Relaxed structures from a DFT study of the reaction Te (adatom) + Si (top layer) → Te (top layer) + Si (adatom) (incorporation of an adatom) on clean Si(001)-2×1, strained by −1.5% in its plane

They can include metastable forms and reference structures, such as a clean host or a free molecule. Learned potentials proposed many of the starting structures, and made any amorphous part.

A slab (H32Si112Te), relaxed in r2SCAN+rVV10 with the first 64 atoms held:
145
Lattice="15.1441 0 0 0 15.1441 0 0 0 25" pbc="T T F"
H 1.893 0.771 6
H 5.679 0.771 6
H 9.465 0.771 6
H 13.251 0.771 6
H 1.893 3.015 6
H 5.679 3.015 6
H 9.465 3.015 6
H 13.251 3.015 6
H 1.893 4.557 6
H 5.679 4.557 6
H 9.465 4.557 6
H 13.251 4.557 6
H 1.893 6.801 6
H 5.679 6.801 6
H 9.465 6.801 6
H 13.251 6.801 6
H 1.893 8.343 6
H 5.679 8.343 6
H 9.465 8.343 6
H 13.251 8.343 6
H 1.893 10.587 6
H 5.679 10.587 6
H 9.465 10.587 6
H 13.251 10.587 6
H 1.893 12.129 6
H 5.679 12.129 6
H 9.465 12.129 6
H 13.251 12.129 6
H 1.893 14.373 6
H 5.679 14.373 6
H 9.465 14.373 6
H 13.251 14.373 6
Si 1.893 1.893 6.98
Si 5.679 1.893 6.98
Si 9.465 1.893 6.98
Si 13.251 1.893 6.98
Si 1.893 5.679 6.98
Si 5.679 5.679 6.98
Si 9.465 5.679 6.98
Si 13.251 5.679 6.98
Si 1.893 9.465 6.98
Si 5.679 9.465 6.98
Si 9.465 9.465 6.98
Si 13.251 9.465 6.98
Si 1.893 13.251 6.98
Si 5.679 13.251 6.98
Si 9.465 13.251 6.98
Si 13.251 13.251 6.98
Si 0 1.893 8.354
Si 3.786 1.893 8.354
Si 7.572 1.893 8.354
Si 11.358 1.893 8.354
Si 0 5.679 8.354
Si 3.786 5.679 8.354
Si 7.572 5.679 8.354
Si 11.358 5.679 8.354
Si 0 9.465 8.354
Si 3.786 9.465 8.354
Si 7.572 9.465 8.354
Si 11.358 9.465 8.354
Si 0 13.251 8.354
Si 3.786 13.251 8.354
Si 7.572 13.251 8.354
Si 11.358 13.251 8.354
Si 3.805 0.001 9.722
Si 7.513 0.001 9.725
Si 11.378 0.003 9.72
Si 15.088 0.003 9.722
Si 3.849 3.786 9.726
Si 7.557 3.786 9.727
Si 11.419 3.786 9.729
Si 15.124 3.786 9.729
Si 3.805 7.571 9.722
Si 7.513 7.571 9.726
Si 11.378 7.569 9.72
Si 15.087 7.569 9.721
Si 3.852 11.358 9.729
Si 7.553 11.358 9.729
Si 11.404 11.358 9.733
Si 15.124 11.358 9.728
Si 1.869 0.002 11.002
Si 9.446 -0.001 10.999
Si 1.919 3.787 11.003
Si 9.492 3.786 11.011
Si 1.869 7.571 11.001
Si 9.446 7.571 10.999
Si 1.919 11.359 11.003
Si 9.479 11.358 11.026
Si 5.649 0.003 11.188
Si 13.228 0.012 11.181
Si 5.709 3.786 11.193
Si 13.276 3.786 11.201
Si 5.649 7.57 11.188
Si 13.228 7.56 11.181
Si 5.709 11.358 11.203
Si 13.27 11.358 11.191
Si 1.891 1.894 12.349
Si 1.891 5.681 12.348
Si 1.896 9.464 12.347
Si 1.896 13.253 12.347
Si 9.46 1.888 12.352
Si 9.46 5.683 12.355
Si 9.431 9.451 12.353
Si 9.432 13.265 12.355
Si 5.678 1.894 12.61
Si 13.246 1.891 12.62
Si 5.678 5.679 12.61
Si 13.246 5.681 12.62
Si 5.682 9.452 12.614
Si 13.274 9.451 12.593
Si 5.682 13.265 12.613
Si 13.273 13.265 12.593
Si 0.096 1.778 13.893
Si 7.663 1.78 13.896
Si 3.689 2.008 13.89
Si 11.254 2.013 13.903
Si 3.689 5.568 13.889
Si 11.255 5.558 13.905
Si 0.096 5.791 13.893
Si 7.661 5.794 13.899
Si 0.103 9.344 13.891
Si 7.667 9.338 13.891
Si 11.278 9.446 13.85
Si 3.692 9.576 13.888
Si 3.693 13.142 13.887
Si 11.279 13.269 13.852
Si 0.103 13.369 13.891
Si 7.667 13.379 13.893
Si 2.801 0.001 14.633
Si 0.99 3.785 14.63
Si 8.556 3.787 14.627
Si 2.799 7.574 14.633
Si 0.987 11.356 14.625
Si 10.297 0.055 14.665
Si 10.298 7.516 14.667
Si 8.213 11.358 14.932
Si 10.548 11.357 14.959
Si 0.584 0.001 15.396
Si 8.091 0.005 15.422
Si 3.205 3.788 15.39
Si 10.77 3.785 15.401
Si 0.582 7.568 15.398
Si 8.093 7.57 15.421
Si 3.202 11.359 15.383
Te 9.396 11.356 17.184

A slab (H32Si112Te), relaxed in r2SCAN+rVV10 with the first 64 atoms held:
145
Lattice="15.1441 0 0 0 15.1441 0 0 0 25" pbc="T T F"
H 1.893 0.771 6
H 5.679 0.771 6
H 9.465 0.771 6
H 13.251 0.771 6
H 1.893 3.015 6
H 5.679 3.015 6
H 9.465 3.015 6
H 13.251 3.015 6
H 1.893 4.557 6
H 5.679 4.557 6
H 9.465 4.557 6
H 13.251 4.557 6
H 1.893 6.801 6
H 5.679 6.801 6
H 9.465 6.801 6
H 13.251 6.801 6
H 1.893 8.343 6
H 5.679 8.343 6
H 9.465 8.343 6
H 13.251 8.343 6
H 1.893 10.587 6
H 5.679 10.587 6
H 9.465 10.587 6
H 13.251 10.587 6
H 1.893 12.129 6
H 5.679 12.129 6
H 9.465 12.129 6
H 13.251 12.129 6
H 1.893 14.373 6
H 5.679 14.373 6
H 9.465 14.373 6
H 13.251 14.373 6
Si 1.893 1.893 6.98
Si 5.679 1.893 6.98
Si 9.465 1.893 6.98
Si 13.251 1.893 6.98
Si 1.893 5.679 6.98
Si 5.679 5.679 6.98
Si 9.465 5.679 6.98
Si 13.251 5.679 6.98
Si 1.893 9.465 6.98
Si 5.679 9.465 6.98
Si 9.465 9.465 6.98
Si 13.251 9.465 6.98
Si 1.893 13.251 6.98
Si 5.679 13.251 6.98
Si 9.465 13.251 6.98
Si 13.251 13.251 6.98
Si 0 1.893 8.354
Si 3.786 1.893 8.354
Si 7.572 1.893 8.354
Si 11.358 1.893 8.354
Si 0 5.679 8.354
Si 3.786 5.679 8.354
Si 7.572 5.679 8.354
Si 11.358 5.679 8.354
Si 0 9.465 8.354
Si 3.786 9.465 8.354
Si 7.572 9.465 8.354
Si 11.358 9.465 8.354
Si 0 13.251 8.354
Si 3.786 13.251 8.354
Si 7.572 13.251 8.354
Si 11.358 13.251 8.354
Si 3.842 0.001 9.724
Si 15.117 0.002 9.722
Si 3.807 3.79 9.737
Si 7.508 3.79 9.738
Si 11.344 3.792 9.748
Si 15.071 3.788 9.727
Si 3.844 7.563 9.713
Si 7.561 7.568 9.725
Si 11.444 7.558 9.709
Si 15.139 7.571 9.723
Si 3.801 11.364 9.715
Si 7.516 11.362 9.717
Si 11.408 11.374 9.703
Si 15.092 11.361 9.722
Si 7.552 15.134 9.739
Si 11.393 15.134 9.747
Si 1.91 0.006 10.998
Si 1.858 3.789 11.001
Si 9.522 7.498 10.972
Si 1.93 7.572 11.005
Si 1.874 11.354 11.004
Si 9.473 11.373 10.951
Si 9.408 3.809 11.063
Si 9.468 15.101 11.067
Si 5.698 0.014 11.196
Si 13.27 0.014 11.192
Si 5.655 3.808 11.219
Si 13.209 3.799 11.196
Si 5.693 7.543 11.168
Si 13.296 7.566 11.183
Si 5.647 11.37 11.169
Si 13.237 11.367 11.187
Si 9.582 9.449 12.175
Si 1.88 1.896 12.347
Si 1.881 13.254 12.335
Si 9.436 1.878 12.369
Si 1.885 5.68 12.351
Si 1.923 9.465 12.357
Si 9.429 13.162 12.436
Si 9.414 5.7 12.457
Si 5.646 9.454 12.528
Si 5.666 1.904 12.623
Si 13.238 1.906 12.615
Si 13.233 5.689 12.622
Si 13.29 9.467 12.583
Si 5.639 13.257 12.602
Si 13.263 13.265 12.607
Si 5.7 5.7 12.665
Si 7.743 9.428 13.526
Si 11.293 9.337 13.814
Si 3.672 1.79 13.891
Si 11.239 1.846 13.882
Si 0.083 2.012 13.893
Si 7.641 2.04 13.923
Si 0.084 5.573 13.889
Si 3.683 5.799 13.893
Si 11.265 5.858 13.936
Si 3.723 9.349 13.908
Si 0.116 9.576 13.881
Si 0.101 13.141 13.89
Si 3.662 13.374 13.883
Si 11.299 13.402 13.928
Si 7.653 5.732 14.038
Si 7.571 13.17 13.96
Si 0.983 0.009 14.629
Si 2.78 3.798 14.632
Si 10.366 3.863 14.646
Si 0.994 7.57 14.633
Si 2.809 11.352 14.624
Si 10.532 11.353 14.602
Si 8.527 0.035 14.668
Si 8.382 7.791 15.047
Si 8.208 11.142 15.014
Si 3.196 0.008 15.392
Si 10.749 0.053 15.36
Si 0.565 3.794 15.389
Si 8.159 3.835 15.386
Si 3.209 7.572 15.4
Si 10.775 7.654 15.411
Si 0.592 11.355 15.383
Te 7.557 9.517 16.894

A slab (H32Si112Te), relaxed in r2SCAN+rVV10 with the first 64 atoms held:
145
Lattice="15.1441 0 0 0 15.1441 0 0 0 25" pbc="T T F"
H 1.893 0.771 6
H 5.679 0.771 6
H 9.465 0.771 6
H 13.251 0.771 6
H 1.893 3.015 6
H 5.679 3.015 6
H 9.465 3.015 6
H 13.251 3.015 6
H 1.893 4.557 6
H 5.679 4.557 6
H 9.465 4.557 6
H 13.251 4.557 6
H 1.893 6.801 6
H 5.679 6.801 6
H 9.465 6.801 6
H 13.251 6.801 6
H 1.893 8.343 6
H 5.679 8.343 6
H 9.465 8.343 6
H 13.251 8.343 6
H 1.893 10.587 6
H 5.679 10.587 6
H 9.465 10.587 6
H 13.251 10.587 6
H 1.893 12.129 6
H 5.679 12.129 6
H 9.465 12.129 6
H 13.251 12.129 6
H 1.893 14.373 6
H 5.679 14.373 6
H 9.465 14.373 6
H 13.251 14.373 6
Si 1.893 1.893 6.98
Si 5.679 1.893 6.98
Si 9.465 1.893 6.98
Si 13.251 1.893 6.98
Si 1.893 5.679 6.98
Si 5.679 5.679 6.98
Si 9.465 5.679 6.98
Si 13.251 5.679 6.98
Si 1.893 9.465 6.98
Si 5.679 9.465 6.98
Si 9.465 9.465 6.98
Si 13.251 9.465 6.98
Si 1.893 13.251 6.98
Si 5.679 13.251 6.98
Si 9.465 13.251 6.98
Si 13.251 13.251 6.98
Si 0 1.893 8.354
Si 3.786 1.893 8.354
Si 7.572 1.893 8.354
Si 11.358 1.893 8.354
Si 0 5.679 8.354
Si 3.786 5.679 8.354
Si 7.572 5.679 8.354
Si 11.358 5.679 8.354
Si 0 9.465 8.354
Si 3.786 9.465 8.354
Si 7.572 9.465 8.354
Si 11.358 9.465 8.354
Si 0 13.251 8.354
Si 3.786 13.251 8.354
Si 7.572 13.251 8.354
Si 11.358 13.251 8.354
Si 3.842 -0.001 9.724
Si 7.552 0.01 9.738
Si 11.393 0.01 9.747
Si 3.8 3.78 9.715
Si 7.516 3.783 9.717
Si 11.407 3.77 9.703
Si 15.092 3.783 9.722
Si 3.844 7.581 9.712
Si 7.562 7.576 9.726
Si 11.444 7.586 9.709
Si 15.139 7.574 9.724
Si 3.807 11.354 9.737
Si 7.508 11.355 9.738
Si 11.345 11.352 9.748
Si 15.071 11.357 9.727
Si 15.117 15.142 9.723
Si 1.873 3.79 11.004
Si 9.472 3.768 10.952
Si 1.93 7.572 11.005
Si 9.522 7.643 10.973
Si 1.858 11.355 11.001
Si 1.91 15.138 10.998
Si 9.467 0.04 11.066
Si 9.408 11.332 11.062
Si 5.646 3.775 11.168
Si 13.237 3.778 11.188
Si 5.693 7.601 11.168
Si 13.296 7.579 11.184
Si 5.655 11.337 11.218
Si 13.209 11.346 11.197
Si 5.699 15.131 11.196
Si 13.27 15.13 11.192
Si 9.582 5.692 12.178
Si 1.881 1.89 12.335
Si 1.88 13.248 12.346
Si 9.429 1.978 12.435
Si 1.922 5.679 12.356
Si 1.886 9.464 12.351
Si 9.436 13.262 12.369
Si 5.645 5.691 12.528
Si 9.414 9.442 12.457
Si 5.64 1.889 12.602
Si 13.263 1.88 12.606
Si 13.29 5.678 12.584
Si 13.232 9.456 12.623
Si 5.666 13.242 12.623
Si 13.238 13.239 12.617
Si 5.701 9.445 12.663
Si 7.742 5.715 13.525
Si 11.294 5.814 13.818
Si 11.297 1.748 13.925
Si 3.663 1.775 13.882
Si 0.101 2.001 13.89
Si 0.116 5.568 13.882
Si 3.723 5.799 13.908
Si 3.684 9.349 13.892
Si 11.264 9.293 13.936
Si 0.085 9.57 13.889
Si 0.084 13.13 13.894
Si 7.641 13.104 13.922
Si 11.238 13.303 13.884
Si 3.673 13.359 13.891
Si 7.572 1.974 13.96
Si 7.652 9.412 14.037
Si 2.809 3.796 14.624
Si 10.532 3.798 14.602
Si 0.994 7.573 14.632
Si 10.362 11.287 14.646
Si 2.785 11.35 14.632
Si 0.984 15.134 14.629
Si 8.526 15.109 14.669
Si 8.209 4.003 15.014
Si 8.381 7.353 15.046
Si 0.592 3.788 15.382
Si 10.773 7.497 15.41
Si 3.209 7.577 15.399
Si 0.57 11.349 15.388
Si 8.155 11.309 15.387
Si 3.197 15.141 15.391
Si 10.748 15.097 15.36
Te 7.561 5.626 16.896

A slab (H32Si112Te), relaxed in r2SCAN+rVV10 with the first 64 atoms held:
145
Lattice="15.1441 0 0 0 15.1441 0 0 0 25" pbc="T T F"
H 1.893 0.771 6
H 5.679 0.771 6
H 9.465 0.771 6
H 13.251 0.771 6
H 1.893 3.015 6
H 5.679 3.015 6
H 9.465 3.015 6
H 13.251 3.015 6
H 1.893 4.557 6
H 5.679 4.557 6
H 9.465 4.557 6
H 13.251 4.557 6
H 1.893 6.801 6
H 5.679 6.801 6
H 9.465 6.801 6
H 13.251 6.801 6
H 1.893 8.343 6
H 5.679 8.343 6
H 9.465 8.343 6
H 13.251 8.343 6
H 1.893 10.587 6
H 5.679 10.587 6
H 9.465 10.587 6
H 13.251 10.587 6
H 1.893 12.129 6
H 5.679 12.129 6
H 9.465 12.129 6
H 13.251 12.129 6
H 1.893 14.373 6
H 5.679 14.373 6
H 9.465 14.373 6
H 13.251 14.373 6
Si 1.893 1.893 6.98
Si 5.679 1.893 6.98
Si 9.465 1.893 6.98
Si 13.251 1.893 6.98
Si 1.893 5.679 6.98
Si 5.679 5.679 6.98
Si 9.465 5.679 6.98
Si 13.251 5.679 6.98
Si 1.893 9.465 6.98
Si 5.679 9.465 6.98
Si 9.465 9.465 6.98
Si 13.251 9.465 6.98
Si 1.893 13.251 6.98
Si 5.679 13.251 6.98
Si 9.465 13.251 6.98
Si 13.251 13.251 6.98
Si 0 1.893 8.354
Si 3.786 1.893 8.354
Si 7.572 1.893 8.354
Si 11.358 1.893 8.354
Si 0 5.679 8.354
Si 3.786 5.679 8.354
Si 7.572 5.679 8.354
Si 11.358 5.679 8.354
Si 0 9.465 8.354
Si 3.786 9.465 8.354
Si 7.572 9.465 8.354
Si 11.358 9.465 8.354
Si 0 13.251 8.354
Si 3.786 13.251 8.354
Si 7.572 13.251 8.354
Si 11.358 13.251 8.354
Si 3.814 0.006 9.713
Si 7.566 0.003 9.718
Si 3.797 3.786 9.719
Si 7.505 3.786 9.723
Si 11.378 3.786 9.733
Si 15.08 3.786 9.724
Si 3.814 7.566 9.713
Si 7.566 7.57 9.718
Si 11.436 7.578 9.741
Si 15.122 7.577 9.74
Si 3.785 11.358 9.716
Si 7.509 11.358 9.713
Si 11.406 11.358 9.724
Si 15.086 11.358 9.73
Si 11.437 15.139 9.741
Si 15.122 15.139 9.74
Si 9.503 0.004 11.014
Si 1.864 3.786 10.997
Si 9.43 3.787 11.004
Si 1.905 7.589 11.032
Si 9.503 7.572 11.015
Si 1.861 11.358 11.016
Si 9.457 11.359 10.964
Si 1.905 15.127 11.032
Si 5.693 0.047 11.124
Si 5.692 7.525 11.124
Si 5.644 3.786 11.182
Si 13.227 3.785 11.205
Si 13.286 7.6 11.243
Si 5.644 11.358 11.153
Si 13.239 11.357 11.224
Si 13.286 15.114 11.244
Si 1.889 1.899 12.344
Si 1.888 5.674 12.344
Si 9.486 9.498 12.334
Si 9.485 13.222 12.332
Si 9.46 1.895 12.364
Si 9.46 5.679 12.362
Si 1.899 9.482 12.38
Si 1.898 13.234 12.38
Si 5.615 9.409 12.488
Si 5.614 13.307 12.489
Si 5.659 1.899 12.594
Si 13.273 1.889 12.631
Si 5.659 5.673 12.595
Si 13.273 5.681 12.631
Si 13.298 9.506 12.699
Si 13.296 13.208 12.701
Si 7.584 9.458 13.723
Si 7.584 13.256 13.724
Si 3.711 9.374 13.831
Si 3.709 13.343 13.831
Si 3.685 1.781 13.884
Si 11.27 1.79 13.896
Si 0.119 1.996 13.91
Si 7.637 2.019 13.887
Si 7.638 5.55 13.887
Si 0.119 5.572 13.911
Si 3.685 5.792 13.883
Si 11.268 5.779 13.893
Si 11.238 9.404 13.945
Si 11.235 13.309 13.943
Si 0.173 9.641 14.001
Si 0.172 13.072 14.002
Si 8.537 0.029 14.625
Si 2.805 3.786 14.634
Si 10.358 3.784 14.641
Si 8.537 7.539 14.624
Si 1.031 7.588 14.621
Si 1.031 15.125 14.62
Si 10.284 11.356 14.814
Si 3.521 11.358 15.012
Si 7.769 11.356 15.034
Si 3.25 7.596 15.344
Si 3.25 15.12 15.345
Si 10.745 -0.001 15.371
Si 0.595 3.784 15.405
Si 8.137 3.785 15.391
Si 10.746 7.568 15.37
Si 0.906 11.356 15.561
Te 5.693 11.357 16.644

A slab (H32Si112Te), relaxed in r2SCAN+rVV10 with the first 64 atoms held:
145
Lattice="15.1441 0 0 0 15.1441 0 0 0 25" pbc="T T F"
H 1.893 0.771 6
H 5.679 0.771 6
H 9.465 0.771 6
H 13.251 0.771 6
H 1.893 3.015 6
H 5.679 3.015 6
H 9.465 3.015 6
H 13.251 3.015 6
H 1.893 4.557 6
H 5.679 4.557 6
H 9.465 4.557 6
H 13.251 4.557 6
H 1.893 6.801 6
H 5.679 6.801 6
H 9.465 6.801 6
H 13.251 6.801 6
H 1.893 8.343 6
H 5.679 8.343 6
H 9.465 8.343 6
H 13.251 8.343 6
H 1.893 10.587 6
H 5.679 10.587 6
H 9.465 10.587 6
H 13.251 10.587 6
H 1.893 12.129 6
H 5.679 12.129 6
H 9.465 12.129 6
H 13.251 12.129 6
H 1.893 14.373 6
H 5.679 14.373 6
H 9.465 14.373 6
H 13.251 14.373 6
Si 1.893 1.893 6.98
Si 5.679 1.893 6.98
Si 9.465 1.893 6.98
Si 13.251 1.893 6.98
Si 1.893 5.679 6.98
Si 5.679 5.679 6.98
Si 9.465 5.679 6.98
Si 13.251 5.679 6.98
Si 1.893 9.465 6.98
Si 5.679 9.465 6.98
Si 9.465 9.465 6.98
Si 13.251 9.465 6.98
Si 1.893 13.251 6.98
Si 5.679 13.251 6.98
Si 9.465 13.251 6.98
Si 13.251 13.251 6.98
Si 0 1.893 8.354
Si 3.786 1.893 8.354
Si 7.572 1.893 8.354
Si 11.358 1.893 8.354
Si 0 5.679 8.354
Si 3.786 5.679 8.354
Si 7.572 5.679 8.354
Si 11.358 5.679 8.354
Si 0 9.465 8.354
Si 3.786 9.465 8.354
Si 7.572 9.465 8.354
Si 11.358 9.465 8.354
Si 0 13.251 8.354
Si 3.786 13.251 8.354
Si 7.572 13.251 8.354
Si 11.358 13.251 8.354
Si 3.853 0 9.723
Si 7.561 0 9.72
Si 11.422 0 9.724
Si 15.124 0 9.733
Si 3.792 3.784 9.718
Si 7.544 3.781 9.713
Si 11.38 3.791 9.74
Si 15.066 3.792 9.741
Si 3.849 7.572 9.713
Si 7.574 7.572 9.717
Si 11.417 7.572 9.731
Si 15.097 7.572 9.724
Si 3.793 11.361 9.718
Si 7.545 11.364 9.713
Si 11.381 11.353 9.74
Si 15.066 11.352 9.742
Si 1.928 0 11.004
Si 9.494 -0.001 10.998
Si 1.855 3.784 11.015
Si 9.452 3.802 11.032
Si 1.902 7.572 10.965
Si 9.498 7.571 11.017
Si 9.454 11.34 11.032
Si 1.856 11.36 11.014
Si 5.665 3.739 11.124
Si 5.666 11.406 11.124
Si 5.714 0 11.182
Si 13.276 0 11.205
Si 13.217 3.815 11.244
Si 5.715 7.573 11.153
Si 13.264 7.573 11.224
Si 13.216 11.33 11.243
Si 9.47 1.887 12.345
Si 1.875 5.71 12.334
Si 1.875 9.433 12.333
Si 9.47 13.255 12.344
Si 1.898 1.891 12.363
Si 9.46 5.695 12.381
Si 9.459 9.448 12.38
Si 1.898 13.252 12.363
Si 5.745 5.624 12.489
Si 5.744 9.522 12.489
Si 5.699 1.887 12.594
Si 13.229 1.896 12.63
Si 13.23 13.249 12.631
Si 5.699 13.258 12.595
Si 13.207 5.722 12.701
Si 13.205 9.424 12.699
Si 3.776 5.676 13.725
Si 3.775 9.473 13.723
Si 7.649 5.587 13.832
Si 7.649 9.557 13.831
Si 3.72 1.768 13.886
Si 11.239 1.79 13.91
Si 0.089 1.992 13.894
Si 7.673 2.006 13.885
Si 0.123 5.617 13.945
Si 0.122 9.523 13.943
Si 0.09 13.148 13.894
Si 7.674 13.138 13.883
Si 3.721 13.381 13.888
Si 11.24 13.358 13.911
Si 11.186 5.858 14.002
Si 11.186 9.29 14.001
Si 8.554 0 14.633
Si 2.823 3.758 14.626
Si 10.328 3.806 14.622
Si 10.328 11.343 14.622
Si 2.822 11.392 14.625
Si 1 15.142 14.641
Si 1.075 7.571 14.813
Si 3.589 7.575 15.033
Si 7.837 7.572 15.012
Si 8.109 3.81 15.346
Si 8.109 11.334 15.345
Si 3.222 0.003 15.391
Si 10.763 0.002 15.404
Si 0.613 3.782 15.37
Si 0.613 11.358 15.37
Si 10.453 7.574 15.56
Te 5.668 7.574 16.643

A slab (H32Si112Te), relaxed in r2SCAN+rVV10 with the first 64 atoms held:
145
Lattice="15.1441 0 0 0 15.1441 0 0 0 25" pbc="T T F"
H 1.893 0.771 6
H 5.679 0.771 6
H 9.465 0.771 6
H 13.251 0.771 6
H 1.893 3.015 6
H 5.679 3.015 6
H 9.465 3.015 6
H 13.251 3.015 6
H 1.893 4.557 6
H 5.679 4.557 6
H 9.465 4.557 6
H 13.251 4.557 6
H 1.893 6.801 6
H 5.679 6.801 6
H 9.465 6.801 6
H 13.251 6.801 6
H 1.893 8.343 6
H 5.679 8.343 6
H 9.465 8.343 6
H 13.251 8.343 6
H 1.893 10.587 6
H 5.679 10.587 6
H 9.465 10.587 6
H 13.251 10.587 6
H 1.893 12.129 6
H 5.679 12.129 6
H 9.465 12.129 6
H 13.251 12.129 6
H 1.893 14.373 6
H 5.679 14.373 6
H 9.465 14.373 6
H 13.251 14.373 6
Si 1.893 1.893 6.98
Si 5.679 1.893 6.98
Si 9.465 1.893 6.98
Si 13.251 1.893 6.98
Si 1.893 5.679 6.98
Si 5.679 5.679 6.98
Si 9.465 5.679 6.98
Si 13.251 5.679 6.98
Si 1.893 9.465 6.98
Si 5.679 9.465 6.98
Si 9.465 9.465 6.98
Si 13.251 9.465 6.98
Si 1.893 13.251 6.98
Si 5.679 13.251 6.98
Si 9.465 13.251 6.98
Si 13.251 13.251 6.98
Si 0 1.893 8.354
Si 3.786 1.893 8.354
Si 7.572 1.893 8.354
Si 11.358 1.893 8.354
Si 0 5.679 8.354
Si 3.786 5.679 8.354
Si 7.572 5.679 8.354
Si 11.358 5.679 8.354
Si 0 9.465 8.354
Si 3.786 9.465 8.354
Si 7.572 9.465 8.354
Si 11.358 9.465 8.354
Si 0 13.251 8.354
Si 3.786 13.251 8.354
Si 7.572 13.251 8.354
Si 11.358 13.251 8.354
Si 3.805 0.006 9.736
Si 7.506 0 9.726
Si 15.097 0.007 9.739
Si 3.835 3.785 9.72
Si 7.583 3.776 9.708
Si 11.41 3.784 9.727
Si 15.118 3.784 9.727
Si 3.787 7.57 9.727
Si 7.524 7.582 9.697
Si 11.39 7.575 9.704
Si 15.079 7.573 9.728
Si 3.839 11.357 9.736
Si 7.546 11.353 9.742
Si 11.41 11.36 9.732
Si 15.133 11.355 9.741
Si 11.375 15.143 9.719
Si 1.881 0.023 11.042
Si 1.91 3.806 11.011
Si 9.491 3.791 11.03
Si 1.853 7.593 11.025
Si 9.451 7.574 10.958
Si 1.926 11.341 11.042
Si 9.483 11.352 11.027
Si 9.438 15.139 10.995
Si 5.73 3.739 11.13
Si 5.671 7.605 11.137
Si 13.265 3.792 11.189
Si 13.216 7.588 11.186
Si 5.691 11.34 11.219
Si 13.27 11.356 11.195
Si 5.651 15.133 11.207
Si 13.221 15.137 11.186
Si 9.467 1.88 12.35
Si 9.513 5.719 12.327
Si 9.528 9.427 12.327
Si 1.924 1.944 12.395
Si 1.812 5.689 12.362
Si 5.72 5.67 12.442
Si 1.918 9.452 12.416
Si 1.905 13.258 12.365
Si 9.463 13.258 12.358
Si 5.709 1.894 12.619
Si 13.232 1.886 12.594
Si 13.174 5.69 12.588
Si 13.223 9.475 12.618
Si 5.682 13.24 12.635
Si 13.255 13.253 12.614
Si 5.607 9.429 12.651
Si 3.755 5.668 13.661
Si 7.669 5.657 13.762
Si 7.687 9.473 13.764
Si 7.687 1.743 13.906
Si 0.068 1.785 13.881
Si 3.746 1.999 13.944
Si 11.258 1.987 13.893
Si 11.215 5.729 13.905
Si 15.13 5.864 13.874
Si 0.067 9.355 13.886
Si 11.236 9.42 13.905
Si 3.696 13.109 13.919
Si 11.266 13.154 13.895
Si 0.104 13.355 13.891
Si 7.675 13.384 13.911
Si 3.645 9.41 14.013
Si 8.609 3.724 14.639
Si 0.787 3.848 14.595
Si 0.978 11.339 14.642
Si 8.617 11.41 14.648
Si 2.817 15.126 14.665
Si 10.362 15.14 14.661
Si 2.856 7.426 15.111
Si 3.072 3.925 15.168
Si 10.812 3.836 15.296
Si 10.82 11.308 15.297
Si 0.593 0.007 15.366
Si 0.476 7.584 15.406
Te 8.259 7.563 15.416
Si 11.003 7.574 15.387
Si 3.185 11.312 15.388
Si 8.143 15.138 15.437
Si 4.299 5.792 15.989
